Relaxed point defects in Ca2Ge3O8 (C2/m)

Each is one defect in a periodic cell, named by the atoms that it adds and removes. Nearby atoms may have rearranged, and its site needn't be the most stable one. Unless it was free, the lattice is the bulk crystal's, which may come from another functional.

One O vacancy (Ca16Ge24O63), relaxed in r2SCAN:
103
Lattice="3.4097 5.8798 -9.23 -6.8195 0 18.4599 6.0279 -11.7597 13.8651" pbc="T T T"
Ge 3.437 5.822 -9.163
Ca 3.891 2.962 -3.827
O 2.075 2.92 -2.415
Ge 0.833 1.505 -2.243
Ca 3.365 -0.019 -0.739
O 1.301 4.635 -0.487
O 1.311 1.238 -0.441
Ca 2.214 2.955 0.743
O 0.546 -0.347 1.82
O 5.994 -2.943 1.882
O 0.442 3.138 2.15
Ge 4.768 -1.399 2.32
O 3.523 -0.012 2.474
Ge -0.793 1.741 2.484
O 3.496 -2.945 2.772
Ca 1.718 -0.067 3.777
O 5.164 -4.25 4.138
O 5.172 -1.649 4.127
O -0.438 4.623 4.128
O -0.382 -1.184 4.166
Ge 3.882 -2.945 4.63
O 2.583 -4.226 5.133
O 2.597 -1.646 5.121
Ca 0.528 2.97 5.329
O -1.308 0.042 6.403
O 4.267 -2.937 6.489
O -1.316 2.916 6.608
O 4.231 -5.882 6.738
Ge 3.008 -4.491 6.928
Ge 3.02 -1.381 6.922
Ge -2.515 1.517 6.851
O 1.771 -0.003 7.095
O 7.145 -6.277 7.448
O 1.769 -2.928 7.372
Ca -0.039 0.024 8.456
O 3.447 -4.228 8.725
O 3.45 -1.627 8.725
O -2.105 1.336 8.678
O -2.124 4.508 8.654
Ge 7.562 -6.081 9.21
Ge 2.165 -2.925 9.23
O 0.893 -4.234 9.733
O 0.879 -1.63 9.735
O 6.375 -7.301 9.86
Ca 4.34 -5.89 9.987
Ca -1.23 2.963 10.041
O 2.559 -2.931 11.088
O -3.014 0.073 11.093
O 2.576 -5.872 11.375
O -3.017 2.901 11.428
Ge 1.324 -4.491 11.529
Ge 1.303 -1.378 11.541
Ge 6.833 -7.495 11.644
Ge -4.251 1.552 11.554
O 0.072 0.01 11.726
O 5.636 -8.871 11.882
O 5.656 -5.876 11.973
O 0.058 -2.945 11.969
Ca -1.748 0.025 13.09
Ca 3.834 -8.864 13.233
O 1.729 -4.234 13.333
O 1.723 -1.644 13.34
O -3.831 1.308 13.385
Ge 0.441 -2.942 13.825
Ge -5.116 0.042 13.873
O 4.764 -7.106 14.339
O -0.879 -4.242 14.316
O -0.847 -1.645 14.346
O 4.832 -10.486 14.562
Ca 2.672 -5.856 14.602
O 0.822 -2.963 15.684
O -4.732 -0.002 15.727
O 0.834 -5.866 15.95
Ge -0.415 -4.492 16.133
Ge -0.414 -1.383 16.149
Ge 5.179 -7.31 16.158
O 3.92 -8.658 16.311
O -1.648 0.003 16.336
O 3.936 -5.826 16.616
O -1.663 -2.942 16.588
Ca 2.12 -8.791 17.706
O 0.026 -4.242 17.939
O 0.033 -1.654 17.94
Ge -1.246 -2.951 18.465
O 3.068 -10.522 18.865
O 3.022 -7.139 18.977
O -2.525 -4.235 18.983
O -2.507 -1.649 18.982
Ca 0.953 -5.857 19.251
O -0.862 -5.881 20.6
Ge 3.475 -7.464 20.753
Ge -2.089 -4.489 20.788
O 2.243 -8.874 20.861
O 2.212 -5.862 21.277
Ca 0.433 -8.817 22.28
Ge 2.621 -11.687 23.071
O 1.35 -10.419 23.579
O 1.308 -7.206 23.569
Ca -0.722 -5.915 23.885
Ge 1.769 -7.45 25.388
O 0.553 -8.875 25.604
Ca -1.292 -8.844 26.882
O -0.383 -10.435 28.256
